Relaxed structures: In0.75Al0.25As/In0.3125Al0.6875As0.75P0.25 on InP(001)

Each layer is strained to the substrate's lattice, and an alloy is one quasirandom cell.

A superlattice of the two layers (Al20As42In28P6), relaxed in r2SCAN:
96
Lattice="8.3226 0 0 0 8.3226 0 0 0 34.991" pbc="T T T"
Al 4.177 4.19 0.826
In 8.301 4.219 0.804
In 8.287 8.234 0.767
In 4.185 8.28 0.756
As 2.184 4.209 2.248
As 6.132 4.177 2.28
As 2.088 8.272 2.296
As 6.224 8.302 2.349
In 2.135 2.09 3.794
In 6.188 2.096 3.849
In 2.147 6.228 3.915
In 6.178 6.221 3.893
As 0.012 2.088 5.298
As 8.309 6.235 5.369
As 4.148 2.079 5.493
As 4.182 6.241 5.581
Al 4.175 0.027 6.883
In 8.296 0.026 6.886
Al 4.175 4.132 6.879
In 8.298 4.135 6.887
As 2.186 0.004 8.291
As 2.18 4.156 8.275
As 6.122 0.105 8.382
As 6.131 4.056 8.366
In 2.133 2.089 9.848
Al 6.185 2.091 9.842
In 2.141 6.232 9.839
In 6.185 6.235 9.838
As 8.222 2.075 11.215
As 0.005 6.255 11.32
As 4.263 2.168 11.376
As 4.16 6.162 11.481
Al 4.175 4.136 12.842
In 8.309 4.133 12.828
In 4.168 0.034 12.903
In 8.314 0.037 12.856
As 2.187 4.118 14.271
As 6.135 4.152 14.288
As 2.067 0.043 14.446
As 6.256 0.016 14.444
In 6.206 2.136 15.938
In 2.118 6.183 15.88
In 6.212 6.195 15.901
In 2.123 2.146 15.995
As 0.003 6.109 17.406
As 8.296 2.228 17.481
As 4.165 6.228 17.515
As 4.198 2.112 17.611
In 8.3 8.305 18.825
Al 4.229 4.21 18.934
Al 8.258 4.2 18.919
Al 4.189 8.295 18.855
As 2.076 4.188 20.17
As 2.182 8.312 20.22
P 6.25 4.29 20.274
As 6.144 8.21 20.318
In 2.121 2.101 21.725
In 6.211 2.133 21.687
Al 6.258 6.202 21.747
In 2.074 6.238 21.781
P 8.216 6.318 23.13
As 8.316 1.998 23.205
As 4.27 6.209 23.235
As 4.176 2.109 23.32
Al 8.296 8.259 24.523
Al 4.176 4.178 24.643
In 8.306 4.213 24.602
Al 4.182 8.302 24.565
As 2.072 8.302 25.892
As 6.248 8.316 25.919
P 2.184 4.175 25.957
P 6.136 4.165 25.982
Al 2.112 2.128 27.231
Al 6.217 2.121 27.225
Al 2.116 6.193 27.234
Al 6.21 6.2 27.228
As 8.309 2.192 28.521
As 8.317 6.133 28.496
As 4.183 2.081 28.639
As 4.17 6.244 28.613
Al 4.224 4.186 29.985
Al 8.262 4.179 29.966
Al 4.185 8.302 29.977
In 8.302 8.311 29.953
As 2.073 4.17 31.215
P 6.252 4.264 31.308
As 6.143 8.216 31.447
As 2.183 8.312 31.359
In 2.115 2.128 32.826
In 6.216 2.158 32.788
Al 6.262 6.152 32.808
In 2.065 6.19 32.861
P 8.206 6.211 34.196
As 8.317 2.08 34.313
As 4.277 6.1 34.285
As 4.175 2.204 34.408
